Relaxed structures: Re(0001) on Ta2C(0001) (anti-CdI2 structure)

The metal film is strained to fit the substrate, and the learned potential PET-MAD placed it. DFT then relaxed the substrate's upper half and the film's two nearest planes, with the rest of the film rigid.

The substrate's slab alone (14 C and 28 Ta atoms), relaxed in r2SCAN+rVV10:
42
Lattice="1.5514 -8.0614 0 7.757 -2.6871 0 0 0 27.5121" pbc="T T F"
Ta 7.758 -9.853 5.5
Ta 3.104 -7.166 5.5
Ta 6.207 -7.166 5.5
Ta 1.553 -4.479 5.5
Ta 4.656 -4.479 5.5
Ta 7.758 -4.479 5.5
Ta 3.104 -1.792 5.5
C 4.655 -8.062 6.71
C 7.758 -8.062 6.71
C 3.103 -5.375 6.71
C 6.206 -5.375 6.71
C 1.552 -2.687 6.71
C 4.655 -2.688 6.71
C 0.001 0 6.71
Ta 6.206 -8.957 7.956
Ta 1.551 -6.27 7.956
Ta 4.654 -6.27 7.956
Ta 7.757 -6.27 7.956
Ta 3.103 -3.583 7.956
Ta 6.206 -3.583 7.956
Ta 1.551 -0.896 7.956
Ta 7.757 -9.852 10.43
Ta 3.103 -7.165 10.43
Ta 6.205 -7.165 10.43
Ta 1.551 -4.478 10.43
Ta 4.654 -4.478 10.43
Ta 7.757 -4.478 10.43
Ta 3.103 -1.791 10.43
C 4.655 -8.061 11.673
C 7.758 -8.061 11.673
C 3.104 -5.374 11.673
C 6.207 -5.374 11.673
C 1.552 -2.687 11.673
C 4.655 -2.687 11.673
C 0.001 0 11.673
Ta 6.208 -8.958 12.884
Ta 1.554 -6.271 12.884
Ta 4.656 -6.271 12.884
Ta 7.759 -6.271 12.884
Ta 3.105 -3.584 12.884
Ta 6.208 -3.584 12.884
Ta 1.554 -0.897 12.884

The strained film alone (36 Re atoms), relaxed in r2SCAN+rVV10:
36
Lattice="1.5514 -8.0614 0 7.757 -2.6871 0 0 0 27.5121" pbc="T T F"
Re 8.118 -9.474 15.128
Re 5.532 -8.578 15.128
Re 2.946 -7.683 15.128
Re 7.601 -6.787 15.128
Re 5.015 -5.891 15.128
Re 2.429 -4.996 15.128
Re 7.084 -4.1 15.128
Re 4.498 -3.204 15.128
Re 1.912 -2.308 15.128
Re 7.083 -8.281 17.227
Re 4.497 -7.386 17.227
Re 1.911 -6.49 17.227
Re 6.565 -5.594 17.227
Re 3.98 -4.699 17.227
Re 1.394 -3.803 17.227
Re 6.048 -2.907 17.227
Re 3.463 -2.011 17.227
Re 0.877 -1.116 17.227
Re 8.121 -9.48 19.527
Re 5.536 -8.585 19.527
Re 2.95 -7.689 19.527
Re 7.604 -6.793 19.527
Re 5.018 -5.897 19.527
Re 2.433 -5.002 19.527
Re 7.087 -4.106 19.527
Re 4.501 -3.21 19.527
Re 1.916 -2.315 19.527
Re 7.087 -8.286 21.752
Re 4.501 -7.39 21.752
Re 1.916 -6.495 21.752
Re 6.57 -5.599 21.752
Re 3.984 -4.703 21.752
Re 1.398 -3.807 21.752
Re 6.053 -2.912 21.752
Re 3.467 -2.016 21.752
Re 0.881 -1.12 21.752
